Relaxed crystal structures

ZnAl2S4 (R32), relaxed in r2SCAN:
{"group": "R32", "cell": {"a": 9.468, "c": 22.044}, "sites": [["Zn", "9e", 0.2628, 0, 0.5], ["Al", "18f", 0.6594, 0.0915, 0.0797], ["S", "9d", 0.723, 0, 0], ["S", "9e", 0.7474, 0, 0.5], ["S", "18f", 0.6721, 0.5737, 0.0845]]}

ZnAl2S4 (R3), relaxed in r2SCAN:
{"group": "R3", "cell": {"a": 9.454, "c": 21.973}, "sites": [["Zn", "9b", 0.2563, -0.0137, 0.494], ["Al", "9b", 0.6591, 0.0929, 0.0639], ["Al", "9b", 0.5668, 0.9105, 0.9042], ["S", "9b", 0.738, 0.0494, 0.9762], ["S", "9b", 0.7538, 0.0101, 0.4828], ["S", "9b", 0.6728, 0.5729, 0.0773], ["S", "9b", 0.1006, 0.4247, 0.908]]}

ZnAl2S4 (Cmc21), relaxed in r2SCAN:
{"group": "Cmc2_1", "cell": {"a": 3.669, "b": 12.351, "c": 14.335}, "sites": [["Zn", "4a", 0, 0.3232, 0.198], ["Al", "4a", 0, 0.818, 0.0022], ["Al", "4a", 0, 0.0771, 0.8965], ["S", "4a", 0, 0.2627, 0.9165], ["S", "4a", 0, 0.7368, 0.1431], ["S", "4a", 0, 0.5426, 0.805], ["S", "4a", 0, -0.0078, 0.03]]}

ZnAl2S4 (Cm), relaxed in r2SCAN:
{"group": "Cm", "cell": {"a": 10.445, "b": 5.978, "c": 6.315, "beta": 124.36}, "sites": [["Zn", "2a", 0.111, 0, 0.672], ["Al", "4b", 0.0066, 0.2568, 0.0133], ["S", "2a", 0.134, 0, 0.3372], ["S", "2a", 0.8983, 0, 0.6883], ["S", "2a", 0.3551, 0, 0.0563], ["S", "2a", 0.6506, 0, 0.9692]]}

ZnAl2S4 (P1), relaxed in r2SCAN:
{"group": "P1", "cell": {"a": 5.947, "b": 6.015, "c": 6.062, "alpha": 99.26, "beta": 116.86, "gamma": 110.81}, "sites": [["Zn", "1a", 0, 0, 0], ["Al", "1a", 0.2422, 0.7059, 0.4712], ["Al", "1a", 0.7283, 0.6824, 0.4412], ["S", "1a", 0.142, 0.7324, 0.7873], ["S", "1a", 0.3231, 0.3711, 0.3731], ["S", "1a", 0.6815, 0.0183, 0.6034], ["S", "1a", 0.8256, 0.6524, 0.1241]]}

ZnAl2S4 (Cc), relaxed in r2SCAN:
{"group": "Cc", "cell": {"a": 9.978, "b": 6.38, "c": 9.976, "beta": 102.86}, "sites": [["Zn", "4a", 0.979, 0.3423, 0.28], ["Al", "4a", 0.7483, 0.9137, 0.0319], ["Al", "4a", 0.0039, 0.1481, 0.0124], ["S", "4a", 0.1786, 0.2199, 0.1943], ["S", "4a", 0.9507, 0.8065, 0.9843], ["S", "4a", 0.8123, 0.2551, 0.0779], ["S", "4a", 0.0759, 0.3275, 0.8477]]}

ZnAl2S4 (Cc), relaxed in r2SCAN:
{"group": "Cc", "cell": {"a": 7.427, "b": 9.232, "c": 10.412, "beta": 91.36}, "sites": [["Zn", "4a", 0.972, 0.7405, 0.279], ["Al", "4a", 0.2309, 0.5099, 0.0327], ["Al", "4a", -0.0188, 0.7614, 0.002], ["S", "4a", 0.9825, 0.9469, 0.1456], ["S", "4a", 0.2623, 0.7277, 0.936], ["S", "4a", 0.9576, 0.5541, 0.1177], ["S", "4a", 0.7422, 0.8298, 0.8843]]}

ZnAl2S4 (P21), relaxed in r2SCANh:
{"group": "P2_1", "cell": {"a": 5.923, "b": 10.457, "c": 6.26, "beta": 116.1}, "sites": [["Zn", "2a", 0.1305, 0.154, 0.1436], ["Al", "2a", 0.5056, 0.0107, 0.7467], ["Al", "2a", -0.0051, 0.0016, 0.7135], ["S", "2a", 0.3765, -0.0018, 1.0331], ["S", "2a", 0.7185, 0.8467, 0.6788], ["S", "2a", 0.7801, 0.1665, 0.7706], ["S", "2a", 0.1231, 1.0083, 0.4268]]}

ZnAl2S4 (P21), relaxed in r2SCAN:
{"group": "P2_1", "cell": {"a": 5.933, "b": 10.447, "c": 6.264, "beta": 116.1}, "sites": [["Zn", "2a", 0.13, 0.154, 0.1435], ["Al", "2a", 0.5048, 0.011, 0.7467], ["Al", "2a", 0.9942, 0.0018, 0.7138], ["S", "2a", 0.3759, 0.998, 0.0336], ["S", "2a", 0.7173, 0.8465, 0.6783], ["S", "2a", 0.7798, 0.1672, 0.7714], ["S", "2a", 0.1221, 0.0085, 0.4265]]}
